Relaxed structures from a DFT study of interstitial H near the interface of Hf0.5Zr0.5O2/SiO2 on Si(001)

They can include metastable forms and reference structures, such as a clean host or a free molecule. Learned potentials proposed many of the starting structures, and made any amorphous part.

A periodic cell (H5Hf17O130Si122Zr16, net moment 1 μB), relaxed in HSE06:
290
Lattice="10.8885 0 0 0 10.8885 0 1.0861 -0.355 38.0228" pbc="T T T"
O 2.863 2.718 0.167
O 8.328 8.109 0.226
Si 4.038 3.844 0.3
Si 9.471 9.262 0.275
Si 1.602 1.721 0.429
Si 2.015 7.052 0.384
Si 4.114 9.389 0.441
Si 7.211 6.968 0.511
Si 7.515 1.794 0.587
Si 9.184 3.569 0.631
Si 2.835 0.05 1.634
Si 0.252 8.144 1.554
Si 8.491 0.013 1.724
Si 5.679 2.777 1.67
Si 3.034 5.458 1.726
Si 8.315 5.381 1.814
Si 5.643 8.19 1.758
Si 0.11 2.755 1.864
Si 4.279 1.376 2.992
Si 9.794 6.791 3.007
Si 1.537 9.527 3.011
Si 1.568 4.154 3.077
Si 4.349 6.796 3.137
Si 7.043 9.569 3.058
Si 9.791 1.288 3.202
Si 6.932 4.101 3.171
Si 5.638 0.024 4.393
Si 2.936 2.738 4.386
Si 8.357 2.702 4.446
Si 0.222 5.485 4.447
Si 2.921 8.185 4.393
Si 8.414 8.163 4.378
Si 5.651 5.463 4.546
Si 0.264 10.832 4.503
Si 1.614 1.369 5.795
Si 6.989 1.361 5.789
Si 4.257 4.078 5.812
Si 9.741 4.088 5.78
Si 1.576 6.842 5.789
Si 7.066 6.834 5.812
Si 4.293 9.539 5.77
Si 9.742 9.494 5.805
Si 8.37 -0.004 7.119
Si 0.222 2.725 7.136
Si 5.644 2.727 7.145
Si 2.917 5.47 7.142
Si 5.67 8.189 7.143
Si 2.96 0.015 7.166
Si 8.401 5.447 7.169
Si 0.214 8.156 7.17
Si 4.321 1.377 8.532
Si 9.725 1.36 8.481
Si 1.568 4.112 8.495
Si 7.007 4.08 8.503
Si 4.302 6.809 8.497
Si 9.753 6.805 8.543
Si 1.579 9.526 8.505
Si 7.036 9.547 8.507
Si 11.065 -0.022 9.833
Si 2.959 2.783 9.842
Si 5.704 0.024 9.873
Si 8.357 2.706 9.856
Si 5.655 5.445 9.863
Si 11.107 5.439 9.889
Si 2.96 8.18 9.863
Si 8.376 8.179 9.88
Si 1.566 1.379 11.081
Si 9.692 4.084 11.201
Si 1.595 6.816 11.221
Si 6.995 6.818 11.22
Si 4.364 9.536 11.203
Si 7.039 1.358 11.292
Si 4.322 4.105 11.275
Si 9.715 9.537 11.271
Si 2.979 0.089 12.406
Si 11.063 2.652 12.443
Si 2.974 5.513 12.613
Si 8.347 5.469 12.571
Si 5.689 8.18 12.633
Si 11.118 8.169 12.576
Si 8.342 -0.038 12.703
Si 5.687 2.732 12.654
Si 1.534 4.038 13.716
Si 1.681 9.6 13.739
Si 4.295 1.318 13.931
Si 9.788 1.327 13.949
Si 9.737 6.819 13.934
Si 7.018 4.133 14.018
Si 4.266 6.92 14.054
Si 7.011 9.477 14.154
Si 2.636 2.516 15.07
Si 10.935 5.18 15.069
Si 0.575 0.174 15.154
Si 8.714 2.981 15.193
Si 3.293 8.775 15.22
Si 5.105 10.4 15.231
Si 5.863 5.771 15.323
Si 8.25 7.852 15.471
O 1.608 1.359 15.587
O 9.835 4.091 15.671
O 7.072 6.769 15.773
H 0.83 5.804 16.157
O 3.03 3.33 16.42
O 8.11 2.246 16.52
O 11.231 10.216 16.541
H 5.383 -0.063 16.633
O 5.13 5.408 16.732
O 2.524 8.654 16.697
O 8.92 8.119 16.956
H 10.491 1.563 17.324
Si 1.314 9.363 17.537
Si 7.829 2.747 18.031
Si 2.561 3.406 17.964
O 6.426 3.547 17.968
O 10.033 5.95 17.999
O 1.041 4.005 18.082
Si 5.286 4.671 18.151
Si 9.798 7.539 18.203
O 11.244 8.263 18.231
O 9.182 3.532 18.499
O 2.641 1.934 18.598
O 3.788 4.251 18.636
Si 10.478 4.528 18.648
O 1.98 10.284 18.689
O 7.477 1.517 18.99
O 5.909 5.6 19.323
Si 2.058 0.774 19.54
O 9.029 7.782 19.639
O 11.439 1.251 19.926
O 6.64 10.111 20.005
O 10.699 4.758 20.223
Si 7.518 0.573 20.286
O 9.107 0.263 20.491
Si 6.362 5.229 20.836
O 2.928 0.612 20.885
Si 10.374 1.036 21.094
O 7.81 4.588 21.114
Si 9.202 8.02 21.239
Hf 5.99 8.828 21.333
O 5.274 4.193 21.479
O 6.351 6.701 21.535
O 10.378 8.97 21.619
O 7.057 1.244 21.671
O 3.253 5.79 21.723
Zr 9.712 4.49 21.844
O 10.025 2.428 21.918
O 4.146 8.265 21.944
O 7.856 8.599 22.047
O 9.324 6.616 22.095
O 2.85 3.178 22.21
Si 3.887 4.397 22.245
O 1.554 7.717 22.206
O 11.022 0.3 22.385
Si 3.02 7.214 22.431
O 5.424 10.282 22.625
Hf 3.13 1.07 22.798
O 11.276 4.809 23.188
Zr 0.691 9.252 23.168
O 2.586 9.998 23.316
Zr 7.581 6.663 23.369
Hf 6.577 0.882 23.568
O 4.877 1.946 23.61
O 1.584 1.846 23.762
O 3.84 4.62 23.901
O 6.463 5.044 23.875
Hf 10.431 1.575 23.988
O 8.405 2.006 24.041
O 8.85 4.901 23.975
O 3.343 7.23 24.1
O 5.876 7.634 24.106
Hf 1.842 3.852 24.224
Zr 4.438 9.226 24.177
O 11.466 7.854 24.725
O 10.628 -0.226 24.801
Zr 10.423 6.046 24.785
O 8.72 7.468 24.836
O 6.238 10.187 24.943
Hf 5.036 5.948 25.045
O 3.708 0.343 25.132
Zr 7.503 3.643 25.076
O 10.999 3.088 25.312
O 1.383 5.502 25.499
O 6.567 1.713 25.567
Zr 4.531 2.215 25.772
O 2.701 3.032 25.949
O 5.58 4.044 25.986
Hf 2.146 7.337 26.073
O 3.699 8.789 26.086
O 6.701 6.288 26.382
O 3.756 6.062 26.573
O 8.623 9.77 26.589
O 9.786 6.015 26.662
Zr 6.828 -0.234 26.815
Hf 8.303 7.596 26.844
Hf 10.533 10.459 26.847
O 1.464 0.796 26.931
O 1.269 9.139 26.94
O 7.983 3.765 26.974
Zr 3.023 10.487 26.978
O 9.94 1.486 27.126
Hf 0.928 2.734 27.216
O 4.708 0.912 27.403
O 6.524 8.821 27.629
Zr 6.497 4.941 27.955
O 1.893 6.89 28.113
O 9.961 7.932 28.108
O 7.271 1.16 28.235
O 10.387 3.938 28.267
O 2.245 3.778 28.394
Hf 8.873 2.524 28.461
O 4.911 3.679 28.52
Zr 3.353 5.488 28.565
O 8.023 6.187 28.608
Hf 9.956 5.879 28.824
O 5.203 6.419 28.917
O 10.613 10.344 28.937
O 2.77 9.716 28.959
Zr 11.707 8.527 29.058
Zr 5.605 1.901 29.268
O 0.912 1.88 29.444
O 7.295 3.478 29.483
Hf 5.778 8.347 29.465
O 5.405 10.476 29.704
O 3.738 1.513 29.967
O 11.066 6.946 30.198
O 9.25 1.881 30.344
Hf 2.356 2.972 30.284
O 2.9 5.103 30.45
O 7.381 8.223 30.464
Hf 3.614 10.373 30.596
Zr 10.883 0.498 30.662
O 9.55 4.666 30.831
O 4.428 8.491 30.981
O 0.893 9.369 30.972
O 5.846 2.515 31.333
Zr 7.92 3.258 31.489
O 1.97 0.861 31.684
O 1.061 3.696 31.736
Si 10.586 4.508 32.049
Si 7.721 8.428 32.026
O 3.507 3.387 32.148
O 7.087 4.954 32.18
Hf 11.168 7.872 32.229
O 2.409 7.221 32.343
O 9.181 7.872 32.283
O 9.886 0.13 32.377
O 7.477 9.975 32.399
Si 4.832 2.608 32.605
Zr 2.519 5.192 32.555
O 7.814 1.726 32.722
O 11.238 5.823 32.703
O 3.225 9.851 32.776
O 6.525 7.616 32.858
Si 8.415 0.267 33.019
O 4.266 1.129 32.983
Hf 4.071 7.967 33.04
Si 2.757 0.485 33.076
O 4.754 5.975 33.052
O 9.792 3.604 33.172
Si 6.399 5.968 33.197
O 5.431 3.322 33.943
O 11.196 8.719 34.023
O 1.936 0.79 34.397
O 2.45 5.241 34.51
O 8.261 0.082 34.639
O 7.207 5.858 34.608
Si 10.003 3.445 34.828
O 3.43 7.651 34.903
O 11.525 2.887 35.18
O 8.812 2.512 35.348
O 9.278 7.466 35.348
O 3.494 2.538 35.431
O 9.645 4.913 35.389
Si 1.968 1.95 35.539
Si 5.118 2.801 35.471
Si 2.465 6.493 35.534
Si 10.767 8.149 35.46
O 6.214 1.586 35.613
Si 8.502 6.066 35.577
Si 7.824 1.257 35.656
O 11.847 7.008 35.831
O 5.441 3.8 36.719
O 10.811 9.228 36.703
O 1.885 1.256 37.001
O 2.894 5.92 36.993
O 7.879 6.005 37.075
O 8.164 0.806 37.158
H 10.744 3.631 37.32
H 5.849 9.606 37.254
O 4.115 7.905 37.992

A periodic cell (H5Hf17O130Si122Zr16, charge -1), relaxed in HSE06:
290
Lattice="10.8885 0 0 0 10.8885 0 1.0861 -0.355 38.0228" pbc="T T T"
O 2.87 2.713 0.19
O 8.333 8.106 0.238
Si 4.048 3.836 0.3
Si 9.482 9.254 0.265
Si 1.61 1.713 0.435
Si 2.024 7.044 0.371
Si 7.218 6.961 0.508
Si 4.123 9.386 0.451
Si 7.523 1.786 0.581
Si 9.191 3.564 0.637
Si 2.843 0.045 1.647
Si 0.261 8.136 1.551
Si 8.502 0.006 1.722
Si 5.689 2.769 1.673
Si 3.041 5.454 1.724
Si 8.32 5.376 1.82
Si 5.651 8.182 1.764
Si 0.117 2.748 1.871
Si 4.288 1.373 3.003
Si 9.802 6.788 3.013
Si 1.541 9.519 3.018
Si 1.575 4.151 3.083
Si 4.353 6.792 3.143
Si 7.053 9.565 3.063
Si 9.795 1.282 3.209
Si 6.938 4.095 3.179
Si 5.647 0.019 4.404
Si 2.942 2.736 4.397
Si 2.926 8.18 4.404
Si 8.421 8.16 4.387
Si 8.363 2.698 4.457
Si 0.229 5.481 4.457
Si 0.269 10.827 4.512
Si 5.655 5.459 4.553
Si 1.619 1.367 5.807
Si 6.995 1.357 5.804
Si 4.263 4.077 5.827
Si 9.746 4.085 5.794
Si 1.581 6.839 5.803
Si 7.071 6.831 5.822
Si 4.299 9.536 5.783
Si 9.748 9.492 5.818
Si 8.376 -0.007 7.137
Si 2.965 0.014 7.18
Si 0.226 2.723 7.154
Si 5.65 2.726 7.162
Si 8.404 5.445 7.184
Si 2.922 5.47 7.159
Si 0.22 8.154 7.186
Si 5.676 8.186 7.159
Si 4.324 1.378 8.549
Si 9.73 1.357 8.504
Si 1.571 4.113 8.515
Si 7.01 4.08 8.525
Si 4.307 6.808 8.518
Si 1.584 9.526 8.524
Si 7.04 9.544 8.528
Si 9.756 6.804 8.56
Si 5.709 0.027 9.893
Si 11.07 -0.025 9.859
Si 8.363 2.708 9.88
Si 2.962 2.784 9.863
Si 5.656 5.443 9.891
Si 11.109 5.442 9.911
Si 2.967 8.182 9.885
Si 8.379 8.174 9.904
Si 1.569 1.383 11.105
Si 9.698 4.086 11.23
Si 1.598 6.821 11.245
Si 4.37 9.543 11.226
Si 7.04 1.362 11.316
Si 4.319 4.105 11.306
Si 7.001 6.813 11.25
Si 9.718 9.531 11.298
Si 2.985 0.098 12.43
Si 11.072 2.658 12.474
Si 2.964 5.514 12.643
Si 8.35 5.461 12.61
Si 11.124 8.166 12.613
Si 8.346 -0.035 12.724
Si 5.687 2.734 12.688
Si 5.698 8.187 12.656
Si 1.528 4.044 13.766
Si 1.68 9.62 13.764
Si 4.291 1.322 13.97
Si 9.786 1.336 13.97
Si 9.752 6.8 13.971
Si 7.017 4.127 14.064
Si 4.263 6.931 14.068
Si 7.025 9.482 14.18
Si 2.65 2.54 15.126
Si 10.91 5.146 15.146
Si 0.578 0.205 15.185
Si 3.287 8.784 15.237
Si 8.693 2.945 15.257
Si 5.865 5.795 15.339
Si 5.111 10.399 15.256
Si 8.28 7.858 15.496
O 1.59 1.405 15.627
O 9.812 4.051 15.734
O 7.085 6.789 15.749
H 0.826 5.782 16.204
O 8.079 2.13 16.531
O 3.064 3.359 16.462
O 11.224 10.266 16.573
H 5.386 -0.071 16.658
O 2.497 8.662 16.694
O 5.157 5.492 16.767
O 8.945 8.094 16.98
O 5.871 3.143 17.56
Si 1.317 9.403 17.559
Si 7.36 2.59 17.924
Si 2.63 3.455 18.024
O 10.122 5.955 18.042
Si 5.254 4.547 18.067
O 1.212 4.187 18.171
Si 9.83 7.534 18.242
O 11.243 8.323 18.266
H 8.13 3.672 18.496
O 2.697 1.978 18.635
O 3.786 4.365 18.702
O 2.045 10.324 18.662
O 7.142 1.359 18.923
Si 10.886 4.861 19.01
O 6.215 5.189 19.198
Si 2.106 0.795 19.553
O 9.898 3.759 19.641
O 9.038 7.737 19.663
O 0.599 1.245 19.917
O 6.694 9.994 20.06
Si 7.466 0.532 20.265
O 9.09 0.425 20.364
O 11.273 5.598 20.391
Si 6.405 5.156 20.801
O 2.978 0.602 20.887
Si 10.37 1.117 21.049
O 6.219 6.674 21.349
Si 9.267 7.982 21.257
O 5.287 4.153 21.439
O 7.851 4.785 21.394
Hf 5.994 8.756 21.39
Zr 9.947 4.561 21.529
O 10.373 9.029 21.566
O 7.035 1.199 21.661
O 3.282 5.788 21.716
O 10.102 2.479 21.95
O 4.102 8.286 21.949
O 7.875 8.452 22.049
O 2.876 3.165 22.185
Si 3.908 4.387 22.224
O 9.489 6.622 22.169
O 1.536 7.724 22.22
O 10.966 0.316 22.343
Si 2.997 7.206 22.419
O 5.392 10.282 22.629
Hf 3.17 1.056 22.804
O 11.314 4.757 23.145
Zr 0.676 9.284 23.143
Zr 7.613 6.491 23.215
O 2.573 10.005 23.321
Hf 6.575 0.849 23.571
O 4.903 1.957 23.62
O 1.611 1.827 23.741
Hf 10.434 1.608 23.931
O 3.855 4.606 23.882
O 6.446 4.972 23.861
O 8.396 1.947 24.029
O 8.863 4.839 24.021
O 5.876 7.573 23.964
O 3.329 7.214 24.092
Hf 1.861 3.837 24.196
Zr 4.434 9.19 24.15
Zr 10.423 6.037 24.668
O 8.659 7.382 24.748
O 11.443 7.876 24.703
O 10.647 -0.209 24.769
O 6.245 10.133 24.928
Zr 7.536 3.615 25.033
Hf 5.053 5.946 25.011
O 3.733 0.336 25.122
O 11.021 3.07 25.3
O 1.375 5.501 25.443
O 6.574 1.665 25.579
Zr 4.55 2.219 25.774
O 2.714 3.022 25.946
O 5.6 4.034 25.991
Hf 2.128 7.322 26.028
O 3.702 8.767 26.065
O 6.671 6.303 26.368
O 3.75 6.042 26.542
O 8.64 9.741 26.53
O 9.808 6.032 26.595
Hf 8.316 7.56 26.747
Zr 6.857 -0.247 26.781
Hf 10.546 10.447 26.796
O 1.476 0.783 26.923
O 1.28 9.133 26.917
Zr 3.04 10.475 26.947
O 7.987 3.749 26.957
O 9.947 1.468 27.117
Hf 0.937 2.72 27.182
O 4.703 0.908 27.408
O 6.528 8.826 27.617
Zr 6.496 4.923 27.913
O 1.872 6.864 28.082
O 9.973 7.933 28.06
O 7.279 1.138 28.231
O 10.394 3.929 28.239
Hf 8.876 2.517 28.431
O 2.244 3.773 28.381
O 4.911 3.663 28.511
Zr 3.352 5.485 28.525
O 8.042 6.162 28.556
Hf 9.976 5.888 28.741
O 5.202 6.413 28.897
O 2.784 9.692 28.936
O 10.622 10.337 28.913
Zr 11.706 8.524 29.022
Zr 5.609 1.879 29.249
O 0.924 1.872 29.446
Hf 5.787 8.336 29.436
O 7.293 3.46 29.47
O 5.406 10.466 29.708
O 3.742 1.5 29.971
O 11.05 6.948 30.173
O 9.252 1.864 30.325
Hf 2.371 2.969 30.262
O 2.905 5.104 30.432
O 7.384 8.209 30.453
Zr 10.886 0.49 30.632
Hf 3.609 10.356 30.576
O 9.553 4.63 30.837
O 0.912 9.36 30.949
O 4.437 8.477 30.971
O 5.857 2.496 31.331
Zr 7.928 3.246 31.457
O 1.977 0.846 31.686
O 1.079 3.686 31.728
Si 10.598 4.489 32.041
Si 7.727 8.425 32.01
O 3.524 3.388 32.137
O 7.101 4.94 32.181
Hf 11.172 7.861 32.189
O 2.416 7.218 32.331
O 9.187 7.873 32.279
O 9.899 0.115 32.364
O 7.483 9.971 32.392
Zr 2.527 5.188 32.524
Si 4.842 2.603 32.597
O 7.838 1.727 32.721
O 11.248 5.815 32.68
O 3.247 9.846 32.778
O 6.538 7.61 32.854
Si 8.43 0.262 33.003
O 4.271 1.136 33.006
O 4.769 5.968 33.044
Hf 4.085 7.96 33.013
Si 2.769 0.477 33.071
O 9.831 3.591 33.188
Si 6.412 5.96 33.187
O 5.438 3.318 33.943
O 11.209 8.696 34.006
O 1.951 0.779 34.401
O 2.46 5.233 34.493
O 8.278 0.077 34.631
O 7.219 5.851 34.606
Si 10.026 3.438 34.832
O 3.447 7.646 34.893
O 11.544 2.878 35.207
O 8.837 2.503 35.363
O 9.657 4.901 35.405
O 9.293 7.454 35.353
Si 10.786 8.134 35.441
Si 1.984 1.936 35.541
O 3.51 2.526 35.453
Si 5.132 2.792 35.464
Si 2.483 6.485 35.512
Si 7.843 1.25 35.646
O 6.234 1.583 35.614
Si 8.513 6.056 35.572
O 11.866 7 35.834
O 5.453 3.786 36.724
O 10.821 9.213 36.695
O 1.901 1.24 37.008
O 2.915 5.917 36.981
O 7.888 6.001 37.075
O 8.173 0.795 37.156
H 10.761 3.635 37.333
H 5.859 9.609 37.269
O 4.123 7.904 38.002
